Relaxed structures from a DFT study of the CsCl-type IrAl(110) / 7.9 O atoms per nm² / CsCl-type IrAl(110) junction

They can include metastable forms and reference structures, such as a clean host or a free molecule. Learned potentials proposed many of the starting structures, and made any amorphous part.

One of the parted halves (Al24Ir24O2), relaxed in r2SCAN with the first 20 atoms held:
50
Lattice="7.3328 0 0 2.4443 8.6418 0 0 0 35" pbc="T T F"
Ir 3.666 0 6.5
Al 6.111 0.864 6.5
Ir 1.222 1.728 6.5
Al 3.666 2.593 6.5
Ir 6.111 3.457 6.5
Al 1.222 4.321 6.5
Ir 3.666 5.185 6.5
Al 6.111 6.049 6.5
Ir 8.555 6.913 6.5
Al 3.666 7.778 6.5
Ir 0 0 8.617
Al 2.444 0.864 8.617
Ir 4.889 1.728 8.617
Al 7.333 2.593 8.617
Ir 2.444 3.457 8.617
Al 4.889 4.321 8.617
Ir 7.333 5.185 8.617
Al 2.444 6.049 8.617
Ir 4.889 6.913 8.617
Al 7.333 7.778 8.617
Ir 3.672 0.006 10.737
Al 6.111 0.856 10.729
Ir 1.236 1.745 10.716
Al 3.665 2.59 10.72
Ir 6.107 3.443 10.677
Al 8.546 4.335 10.711
Ir 3.65 5.18 10.715
Al 6.115 6.057 10.73
Ir 8.562 6.923 10.729
Al 3.672 7.781 10.751
Ir 4.882 1.742 12.807
Al 7.334 2.595 12.829
Ir 2.435 3.486 12.788
Al 4.923 4.335 12.802
Ir 7.341 5.206 12.776
Ir 4.935 6.952 12.814
Ir 9.751 8.623 12.809
Al 2.51 0.839 12.979
Al 2.403 6.084 12.995
Al 7.357 7.775 13.103
Ir 6.091 3.401 14.804
Ir 3.895 5.221 14.849
Ir 1.126 1.642 14.856
Al 3.619 7.741 14.901
Al 5.78 0.804 14.988
Ir 3.529 2.585 15.008
Al 6.457 6.2 15.028
O 7.346 7.813 15.059
Al 1.49 4.299 15.171
O 7.32 4.901 15.929

One of the parted halves (Al29Ir29O3), relaxed in r2SCAN with the first 20 atoms held:
61
Lattice="7.3328 0 0 2.4443 8.6418 0 0 0 35" pbc="T T F"
Ir 1.735 0.217 25.866
Al 4.18 1.081 25.866
Ir 6.624 1.945 25.866
Al 1.735 2.809 25.866
Ir 4.18 3.673 25.866
Al 6.624 4.538 25.866
Ir 1.735 5.402 25.866
Al 4.18 6.266 25.866
Ir 6.624 7.13 25.866
Al 9.068 7.994 25.866
Ir 5.402 0.217 27.983
Al 0.513 1.081 27.983
Ir 2.957 1.945 27.983
Al 5.402 2.809 27.983
Ir 7.846 3.673 27.983
Al 2.957 4.538 27.983
Ir 5.402 5.402 27.983
Al 7.846 6.266 27.983
Ir 2.957 7.13 27.983
Al 5.402 7.994 27.983
O 5.468 0.482 16.417
O 3.046 7.407 16.471
Al 8.723 7.707 17.134
Al 4.014 1.14 17.23
Al 6.928 4.548 17.349
O 7.781 6.169 17.262
Ir 1.869 2.902 17.372
Al 3.921 6.177 17.435
Ir 4.287 3.747 17.509
Ir 1.635 0.347 17.581
Ir 6.632 2.004 17.581
Al 7.846 6.257 19.212
Al 2.895 4.529 19.423
Al 5.453 7.938 19.375
Al 5.38 2.793 19.549
Ir 5.416 5.428 19.524
Ir 5.409 0.165 19.554
Al 0.465 1.068 19.593
Ir 2.947 1.874 19.597
Ir 7.833 3.654 19.571
Ir 2.939 7.112 19.581
Al 4.194 1.055 21.63
Al 1.73 2.805 21.641
Al 6.608 4.549 21.612
Ir 1.72 5.388 21.633
Al 4.178 6.256 21.601
Ir 6.617 7.113 21.631
Al 9.054 7.989 21.631
Ir 1.748 0.215 21.679
Ir 6.614 1.958 21.709
Ir 4.157 3.656 21.656
Al 2.941 4.541 23.749
Ir 5.393 5.398 23.747
Al 7.842 6.261 23.743
Ir 2.956 7.124 23.746
Ir 5.399 0.207 23.759
Al 0.52 1.074 23.768
Ir 2.958 1.943 23.773
Al 5.389 2.813 23.774
Ir 7.842 3.678 23.767
Al 5.411 7.983 23.751

One of the parted halves (Al24Ir24O4), relaxed in r2SCAN with the first 20 atoms held:
52
Lattice="7.3328 0 0 2.4443 8.6418 0 0 0 35" pbc="T T F"
Ir 3.666 0 6.5
Al 6.111 0.864 6.5
Ir 1.222 1.728 6.5
Al 3.666 2.593 6.5
Ir 6.111 3.457 6.5
Al 1.222 4.321 6.5
Ir 3.666 5.185 6.5
Al 6.111 6.049 6.5
Ir 8.555 6.913 6.5
Al 3.666 7.778 6.5
Ir 0 0 8.617
Al 2.444 0.864 8.617
Ir 4.889 1.728 8.617
Al 7.333 2.593 8.617
Ir 2.444 3.457 8.617
Al 4.889 4.321 8.617
Ir 7.333 5.185 8.617
Al 2.444 6.049 8.617
Ir 4.889 6.913 8.617
Al 7.333 7.778 8.617
Ir 3.677 0.011 10.734
Ir 1.239 1.743 10.714
Al 3.673 2.587 10.727
Ir 6.119 3.443 10.67
Al 8.544 4.344 10.74
Ir 3.653 5.179 10.69
Al 6.123 6.058 10.735
Ir 8.547 6.921 10.737
Al 3.653 7.788 10.735
Al 6.106 0.854 10.763
Al 7.361 2.589 12.8
Ir 2.466 3.496 12.791
Al 4.933 4.343 12.762
Ir 7.319 5.213 12.842
Ir 4.865 6.952 12.763
Ir 9.74 8.62 12.834
Al 2.508 0.86 12.92
Ir 4.88 1.765 12.853
Al 2.369 6.106 12.946
Al 7.309 7.774 13.156
Ir 6.159 3.426 14.729
Ir 3.742 5.107 14.717
Ir 1.166 1.625 14.822
Al 4 7.827 14.955
Al 5.991 0.678 15.065
Ir 3.548 2.546 15.134
Al 1.367 4.275 15.055
O 7.444 7.798 15.085
Al 6.539 6.252 15.284
O 4.885 6.594 15.901
O 5.145 1.924 16.066
O 7.372 4.894 16.058

One of the parted halves (Al29Ir29O), relaxed in r2SCAN with the first 20 atoms held:
59
Lattice="7.3328 0 0 2.4443 8.6418 0 0 0 35" pbc="T T F"
Ir 1.735 0.217 25.866
Al 4.18 1.081 25.866
Ir 6.624 1.945 25.866
Al 1.735 2.809 25.866
Ir 4.18 3.673 25.866
Al 6.624 4.538 25.866
Ir 1.735 5.402 25.866
Al 4.18 6.266 25.866
Ir 6.624 7.13 25.866
Al 9.068 7.994 25.866
Ir 5.402 0.217 27.983
Al 0.513 1.081 27.983
Ir 2.957 1.945 27.983
Al 5.402 2.809 27.983
Ir 7.846 3.673 27.983
Al 2.957 4.538 27.983
Ir 5.402 5.402 27.983
Al 7.846 6.266 27.983
Ir 2.957 7.13 27.983
Al 5.402 7.994 27.983
Ir 1.875 2.89 17.347
Al 7.058 4.571 17.307
O 7.897 6.272 17.308
Al 4.055 1.2 17.366
Al 8.917 7.842 17.447
Ir 1.612 0.248 17.546
Ir 6.576 1.855 17.532
Ir 4.343 3.825 17.469
Al 4.299 6.347 17.462
Al 7.824 6.26 19.242
Al 2.912 4.552 19.349
Al 5.441 7.953 19.404
Al 5.385 2.806 19.506
Ir 5.361 0.178 19.574
Al 0.458 1.056 19.562
Ir 2.929 1.903 19.617
Ir 7.852 3.646 19.554
Ir 5.443 5.423 19.566
Ir 2.933 7.094 19.571
Al 6.626 4.541 21.625
Ir 1.735 5.397 21.622
Al 4.187 6.254 21.613
Ir 6.627 7.122 21.643
Al 9.063 7.992 21.625
Ir 1.746 0.218 21.678
Al 4.186 1.068 21.65
Ir 6.62 1.959 21.692
Al 1.728 2.815 21.652
Ir 4.163 3.657 21.652
Al 2.948 4.541 23.748
Ir 5.398 5.399 23.748
Al 7.848 6.263 23.743
Ir 2.957 7.126 23.747
Ir 5.403 0.211 23.76
Al 0.518 1.078 23.767
Ir 2.956 1.945 23.778
Al 5.391 2.814 23.767
Ir 7.847 3.683 23.765
Al 5.411 7.986 23.754

One of the parted halves (Al24Ir24O3, net moment 1.1 μB), relaxed in r2SCAN with the first 20 atoms held:
51
Lattice="7.3328 0 0 2.4443 8.6418 0 0 0 35" pbc="T T F"
Ir 3.666 0 6.5
Al 6.111 0.864 6.5
Ir 1.222 1.728 6.5
Al 3.666 2.593 6.5
Ir 6.111 3.457 6.5
Al 1.222 4.321 6.5
Ir 3.666 5.185 6.5
Al 6.111 6.049 6.5
Ir 8.555 6.913 6.5
Al 3.666 7.778 6.5
Ir 0 0 8.617
Al 2.444 0.864 8.617
Ir 4.889 1.728 8.617
Al 7.333 2.593 8.617
Ir 2.444 3.457 8.617
Al 4.889 4.321 8.617
Ir 7.333 5.185 8.617
Al 2.444 6.049 8.617
Ir 4.889 6.913 8.617
Al 7.333 7.778 8.617
Ir 3.676 0.008 10.733
Al 6.118 0.848 10.744
Ir 1.238 1.742 10.719
Al 3.664 2.592 10.719
Ir 6.115 3.441 10.673
Al 8.54 4.342 10.732
Ir 3.65 5.184 10.696
Al 6.121 6.055 10.728
Ir 8.556 6.925 10.736
Al 3.663 7.785 10.749
Ir 4.892 1.748 12.803
Al 7.347 2.604 12.81
Ir 2.451 3.516 12.786
Al 4.93 4.331 12.77
Ir 7.319 5.231 12.821
Ir 4.895 6.934 12.787
Ir 9.754 8.618 12.844
Al 2.501 0.867 12.935
Al 2.385 6.106 12.976
Al 7.327 7.781 13.146
Ir 6.113 3.4 14.782
Ir 3.769 5.076 14.77
Ir 1.117 1.661 14.851
Al 3.937 7.863 14.937
Al 5.812 0.847 15.005
Ir 3.539 2.502 15.015
Al 1.392 4.271 15.127
O 7.398 7.875 15.106
Al 6.459 6.339 15.243
O 4.813 6.643 15.915
O 7.274 4.92 15.951
